Relaxed structures from a DFT study of CF2C(O)CHC(CF3)O adsorbed on Cu(111)

They can include metastable forms and reference structures, such as a clean host or a free molecule. Learned potentials proposed many of the starting structures, and made any amorphous part.

A slab (C5Cu100F5HO2), relaxed in rev-vdW-DF2 with the first 50 atoms held:
113
Lattice="12.7551 0 0 -6.3776 11.0463 0 0 0 25" pbc="T T F"
Cu 1.275 0.736 6
Cu 3.826 0.736 6
Cu 6.378 0.736 6
Cu 8.929 0.736 6
Cu 11.48 0.736 6
Cu 0 2.946 6
Cu 2.551 2.946 6
Cu 5.102 2.946 6
Cu 7.653 2.946 6
Cu 10.204 2.946 6
Cu -1.276 5.155 6
Cu 1.275 5.155 6
Cu 3.826 5.155 6
Cu 6.378 5.155 6
Cu 8.929 5.155 6
Cu -2.551 7.364 6
Cu 0 7.364 6
Cu 2.551 7.364 6
Cu 5.102 7.364 6
Cu 7.653 7.364 6
Cu -3.827 9.573 6
Cu -1.276 9.573 6
Cu 1.275 9.573 6
Cu 3.826 9.573 6
Cu 6.378 9.573 6
Cu 0 0 8.083
Cu 2.551 0 8.083
Cu 5.102 0 8.083
Cu 7.653 0 8.083
Cu 10.204 0 8.083
Cu -1.276 2.209 8.083
Cu 1.276 2.209 8.083
Cu 3.826 2.209 8.083
Cu 6.378 2.209 8.083
Cu 8.929 2.209 8.083
Cu -2.551 4.418 8.083
Cu 0 4.418 8.083
Cu 2.551 4.418 8.083
Cu 5.102 4.418 8.083
Cu 7.653 4.418 8.083
Cu -3.827 6.628 8.083
Cu -1.276 6.628 8.083
Cu 1.275 6.628 8.083
Cu 3.826 6.628 8.083
Cu 6.378 6.628 8.083
Cu -5.102 8.837 8.083
Cu -2.551 8.837 8.083
Cu 0 8.837 8.083
Cu 2.551 8.837 8.083
Cu 5.102 8.837 8.083
Cu -0.004 1.48 10.141
Cu 2.545 1.48 10.141
Cu -1.275 3.684 10.135
Cu 1.274 3.686 10.144
Cu 3.826 3.682 10.144
Cu -2.551 5.888 10.142
Cu 0.004 5.891 10.138
Cu 2.545 5.892 10.143
Cu 5.098 5.888 10.146
Cu 7.65 5.891 10.148
Cu -3.83 8.102 10.146
Cu -1.277 8.099 10.139
Cu 3.817 8.103 10.141
Cu 6.375 8.102 10.147
Cu -5.105 10.314 10.148
Cu -2.556 10.312 10.142
Cu 5.101 10.317 10.136
Cu 5.111 1.467 10.161
Cu 7.652 1.474 10.23
Cu 10.182 1.467 10.167
Cu 6.388 3.672 10.163
Cu 8.915 3.677 10.154
Cu 1.272 8.12 10.168
Cu 0.009 10.313 10.189
Cu 2.526 10.328 10.203
Cu 1.267 0.742 12.212
Cu 3.767 0.733 12.193
Cu 6.274 0.698 12.238
Cu 11.519 0.741 12.2
Cu 0.008 2.954 12.208
Cu 2.537 2.952 12.21
Cu 5.064 2.967 12.19
Cu 10.248 2.983 12.176
Cu -1.272 5.16 12.203
Cu 1.271 5.152 12.209
Cu 3.817 5.157 12.211
Cu 6.361 5.188 12.202
Cu 8.938 5.199 12.194
Cu -0.031 7.331 12.19
Cu 2.558 7.334 12.193
Cu -2.566 7.361 12.208
Cu 5.102 7.365 12.207
Cu 7.644 7.375 12.211
Cu -1.337 9.533 12.188
Cu -3.851 9.57 12.212
Cu 3.872 9.56 12.159
Cu 6.382 9.573 12.213
Cu 9.02 0.763 12.315
Cu 7.672 3.033 12.288
Cu 1.238 9.522 12.289
O 6.507 0.715 14.22
C 7.667 2.792 14.298
O 1.779 9.369 14.254
C 7.637 1.285 14.373
C 8.889 0.594 14.563
C 2.55 10.231 14.76
F 6.571 3.34 14.911
F 8.774 3.338 14.914
H 9.701 1.18 14.997
F 3.939 8.409 15.461
C 3.615 9.685 15.742
F 4.755 10.421 15.71
F 3.135 9.727 17.008

A slab (C5Cu100F5HO2), relaxed in rev-vdW-DF2 with the first 50 atoms held:
113
Lattice="12.7551 0 0 -6.3776 11.0463 0 0 0 25" pbc="T T F"
Cu 1.275 0.736 6
Cu 3.826 0.736 6
Cu 6.378 0.736 6
Cu 8.929 0.736 6
Cu 11.48 0.736 6
Cu 0 2.946 6
Cu 2.551 2.946 6
Cu 5.102 2.946 6
Cu 7.653 2.946 6
Cu 10.204 2.946 6
Cu -1.276 5.155 6
Cu 1.275 5.155 6
Cu 3.826 5.155 6
Cu 6.378 5.155 6
Cu 8.929 5.155 6
Cu -2.551 7.364 6
Cu 0 7.364 6
Cu 2.551 7.364 6
Cu 5.102 7.364 6
Cu 7.653 7.364 6
Cu -3.827 9.573 6
Cu -1.276 9.573 6
Cu 1.275 9.573 6
Cu 3.826 9.573 6
Cu 6.378 9.573 6
Cu 0 0 8.083
Cu 2.551 0 8.083
Cu 5.102 0 8.083
Cu 7.653 0 8.083
Cu 10.204 0 8.083
Cu -1.276 2.209 8.083
Cu 1.276 2.209 8.083
Cu 3.826 2.209 8.083
Cu 6.378 2.209 8.083
Cu 8.929 2.209 8.083
Cu -2.551 4.418 8.083
Cu 0 4.418 8.083
Cu 2.551 4.418 8.083
Cu 5.102 4.418 8.083
Cu 7.653 4.418 8.083
Cu -3.827 6.628 8.083
Cu -1.276 6.628 8.083
Cu 1.275 6.628 8.083
Cu 3.826 6.628 8.083
Cu 6.378 6.628 8.083
Cu -5.102 8.837 8.083
Cu -2.551 8.837 8.083
Cu 0 8.837 8.083
Cu 2.551 8.837 8.083
Cu 5.102 8.837 8.083
Cu 0.001 1.47 10.141
Cu 2.541 1.472 10.135
Cu 5.096 1.472 10.144
Cu 7.657 1.475 10.144
Cu 10.21 1.473 10.14
Cu -1.275 3.677 10.138
Cu 3.821 3.68 10.146
Cu 8.929 3.683 10.148
Cu -2.553 5.893 10.14
Cu 5.102 5.896 10.147
Cu -3.833 8.107 10.14
Cu 6.377 8.107 10.142
Cu -5.104 10.315 10.143
Cu 5.104 10.313 10.136
Cu 1.27 3.697 10.166
Cu 6.376 3.684 10.15
Cu 0.003 5.906 10.183
Cu 2.541 5.896 10.168
Cu 7.651 5.893 10.15
Cu -1.262 8.101 10.183
Cu 1.268 8.1 10.191
Cu 3.816 8.099 10.165
Cu -2.54 10.3 10.169
Cu -0.002 10.301 10.17
Cu 2.54 10.307 10.168
Cu 1.266 0.736 12.212
Cu 11.482 0.741 12.208
Cu 3.802 0.76 12.2
Cu 6.377 0.793 12.177
Cu 8.946 0.776 12.206
Cu -0.024 2.915 12.204
Cu 2.555 2.922 12.204
Cu 10.195 2.94 12.209
Cu 5.101 2.95 12.216
Cu 7.652 2.959 12.214
Cu -1.332 5.114 12.185
Cu 3.865 5.132 12.185
Cu 8.908 5.148 12.214
Cu 6.382 5.155 12.217
Cu -2.616 7.344 12.189
Cu 2.655 7.41 12.23
Cu 5.136 7.368 12.211
Cu 7.641 7.366 12.213
Cu -3.864 9.578 12.212
Cu 3.87 9.604 12.211
Cu 6.379 9.583 12.21
Cu 1.359 9.655 12.241
Cu 1.259 5.045 12.25
Cu -0.1 7.312 12.269
Cu -1.371 9.626 12.259
O 1.411 6.557 13.619
O 0.017 8.989 13.625
C 1.327 6.713 14.956
C 0.09 8.879 14.982
F -1.077 10.923 15.249
F 1.357 4.386 15.423
F 3.276 5.425 15.365
C 0.743 7.751 15.602
C 1.965 5.572 15.716
C -0.467 9.855 15.745
H 0.757 7.733 16.69
F 1.919 5.731 17.054
F -0.457 9.873 17.072

A slab (C5Cu100F5HO2), relaxed in rev-vdW-DF2 with the first 50 atoms held:
113
Lattice="12.7551 0 0 -6.3776 11.0463 0 0 0 25" pbc="T T F"
Cu 1.275 0.736 6
Cu 3.826 0.736 6
Cu 6.378 0.736 6
Cu 8.929 0.736 6
Cu 11.48 0.736 6
Cu 0 2.946 6
Cu 2.551 2.946 6
Cu 5.102 2.946 6
Cu 7.653 2.946 6
Cu 10.204 2.946 6
Cu -1.276 5.155 6
Cu 1.275 5.155 6
Cu 3.826 5.155 6
Cu 6.378 5.155 6
Cu 8.929 5.155 6
Cu -2.551 7.364 6
Cu 0 7.364 6
Cu 2.551 7.364 6
Cu 5.102 7.364 6
Cu 7.653 7.364 6
Cu -3.827 9.573 6
Cu -1.276 9.573 6
Cu 1.275 9.573 6
Cu 3.826 9.573 6
Cu 6.378 9.573 6
Cu 0 0 8.083
Cu 2.551 0 8.083
Cu 5.102 0 8.083
Cu 7.653 0 8.083
Cu 10.204 0 8.083
Cu -1.276 2.209 8.083
Cu 1.276 2.209 8.083
Cu 3.826 2.209 8.083
Cu 6.378 2.209 8.083
Cu 8.929 2.209 8.083
Cu -2.551 4.418 8.083
Cu 0 4.418 8.083
Cu 2.551 4.418 8.083
Cu 5.102 4.418 8.083
Cu 7.653 4.418 8.083
Cu -3.827 6.628 8.083
Cu -1.276 6.628 8.083
Cu 1.275 6.628 8.083
Cu 3.826 6.628 8.083
Cu 6.378 6.628 8.083
Cu -5.102 8.837 8.083
Cu -2.551 8.837 8.083
Cu 0 8.837 8.083
Cu 2.551 8.837 8.083
Cu 5.102 8.837 8.083
Cu 2.552 1.476 10.146
Cu 1.271 3.684 10.139
Cu -2.547 5.895 10.138
Cu -0.001 5.888 10.14
Cu 2.543 5.887 10.14
Cu 5.094 5.889 10.146
Cu 7.647 5.895 10.142
Cu -3.826 8.107 10.146
Cu -1.275 8.101 10.142
Cu 1.275 8.096 10.141
Cu 3.818 8.098 10.139
Cu 6.374 8.104 10.144
Cu -5.101 10.312 10.147
Cu -2.549 10.313 10.143
Cu 0.003 10.308 10.135
Cu 5.094 10.315 10.148
Cu -0.005 1.475 10.151
Cu 5.107 1.489 10.163
Cu 7.675 1.478 10.207
Cu 10.188 1.477 10.198
Cu -1.303 3.67 10.178
Cu 3.837 3.678 10.168
Cu 6.378 3.683 10.171
Cu 8.92 3.677 10.182
Cu 2.546 10.322 10.158
Cu 1.283 0.74 12.207
Cu 3.813 0.726 12.202
Cu 6.364 0.684 12.173
Cu 11.519 0.727 12.196
Cu 0.011 2.956 12.202
Cu 2.529 2.952 12.206
Cu 7.628 2.999 12.227
Cu -1.267 5.187 12.198
Cu 1.267 5.158 12.21
Cu 3.801 5.178 12.197
Cu 6.367 5.249 12.192
Cu 8.931 5.242 12.17
Cu -2.546 7.389 12.208
Cu -0.007 7.358 12.209
Cu 2.539 7.354 12.207
Cu 5.092 7.378 12.212
Cu 7.653 7.404 12.213
Cu 1.245 9.524 12.194
Cu 3.842 9.523 12.187
Cu -3.827 9.584 12.212
Cu -1.289 9.567 12.207
Cu 6.387 9.575 12.203
Cu 8.95 0.601 12.337
Cu 5.046 2.942 12.254
Cu 10.229 2.985 12.283
O 6.294 3.374 13.905
O 9.139 2.978 14.014
C 9.432 0.651 14.349
F 10.803 0.765 14.592
C 8.701 1.906 14.593
C 6.404 2.671 14.995
F 2.624 10.645 15.108
F 4.121 2.03 15.229
C 7.48 1.883 15.335
C 5.147 2.667 15.866
H 7.381 1.163 16.146
F 4.736 3.93 16.115
F 5.333 2.046 17.049

A slab (C5Cu100F5HO2), relaxed in rev-vdW-DF2 with the first 50 atoms held:
113
Lattice="12.7551 0 0 -6.3776 11.0463 0 0 0 25" pbc="T T F"
Cu 1.275 0.736 6
Cu 3.826 0.736 6
Cu 6.378 0.736 6
Cu 8.929 0.736 6
Cu 11.48 0.736 6
Cu 0 2.946 6
Cu 2.551 2.946 6
Cu 5.102 2.946 6
Cu 7.653 2.946 6
Cu 10.204 2.946 6
Cu -1.276 5.155 6
Cu 1.275 5.155 6
Cu 3.826 5.155 6
Cu 6.378 5.155 6
Cu 8.929 5.155 6
Cu -2.551 7.364 6
Cu 0 7.364 6
Cu 2.551 7.364 6
Cu 5.102 7.364 6
Cu 7.653 7.364 6
Cu -3.827 9.573 6
Cu -1.276 9.573 6
Cu 1.275 9.573 6
Cu 3.826 9.573 6
Cu 6.378 9.573 6
Cu 0 0 8.083
Cu 2.551 0 8.083
Cu 5.102 0 8.083
Cu 7.653 0 8.083
Cu 10.204 0 8.083
Cu -1.276 2.209 8.083
Cu 1.276 2.209 8.083
Cu 3.826 2.209 8.083
Cu 6.378 2.209 8.083
Cu 8.929 2.209 8.083
Cu -2.551 4.418 8.083
Cu 0 4.418 8.083
Cu 2.551 4.418 8.083
Cu 5.102 4.418 8.083
Cu 7.653 4.418 8.083
Cu -3.827 6.628 8.083
Cu -1.276 6.628 8.083
Cu 1.275 6.628 8.083
Cu 3.826 6.628 8.083
Cu 6.378 6.628 8.083
Cu -5.102 8.837 8.083
Cu -2.551 8.837 8.083
Cu 0 8.837 8.083
Cu 2.551 8.837 8.083
Cu 5.102 8.837 8.083
Cu 0.001 1.468 10.138
Cu 2.546 1.47 10.141
Cu 5.097 1.471 10.149
Cu 7.65 1.474 10.146
Cu 10.203 1.476 10.147
Cu -1.273 3.68 10.147
Cu 3.824 3.675 10.134
Cu 6.375 3.682 10.147
Cu -2.553 5.896 10.148
Cu 7.655 5.891 10.149
Cu -3.831 8.106 10.142
Cu -5.104 10.31 10.14
Cu -2.558 10.311 10.143
Cu -0.009 10.314 10.136
Cu 1.274 3.694 10.17
Cu 8.926 3.683 10.152
Cu 0.006 5.896 10.177
Cu 2.543 5.896 10.166
Cu 5.101 5.905 10.161
Cu -1.263 8.095 10.171
Cu 1.276 8.093 10.168
Cu 3.822 8.1 10.18
Cu 6.364 8.098 10.164
Cu 2.561 10.303 10.162
Cu 5.092 10.303 10.162
Cu 1.276 0.738 12.21
Cu 3.819 0.736 12.212
Cu 6.366 0.755 12.215
Cu 8.918 0.768 12.213
Cu 11.485 0.758 12.205
Cu -0.013 2.922 12.205
Cu 2.562 2.913 12.211
Cu 5.108 2.932 12.214
Cu 7.652 2.949 12.213
Cu 10.197 2.946 12.214
Cu -1.313 5.135 12.186
Cu 3.862 5.092 12.169
Cu 6.398 5.136 12.215
Cu 8.923 5.153 12.218
Cu -2.579 7.369 12.209
Cu 2.563 7.372 12.197
Cu 7.669 7.364 12.21
Cu -3.83 9.579 12.213
Cu -1.303 9.604 12.213
Cu 1.236 9.64 12.17
Cu 6.407 9.595 12.19
Cu 1.278 5.055 12.258
Cu 5.169 7.325 12.257
Cu -0.083 7.422 12.266
Cu 3.829 9.661 12.258
O 1.247 6.597 13.626
O 3.816 8.107 13.678
C 1.405 6.683 14.98
C 3.591 7.954 14.995
F -0.633 5.515 15.277
F 5.901 8.006 15.531
F 4.825 9.904 15.544
C 2.544 7.331 15.591
C 0.441 6.131 15.76
C 4.696 8.575 15.823
H 2.555 7.315 16.68
F 0.443 6.131 17.087
F 4.506 8.457 17.153
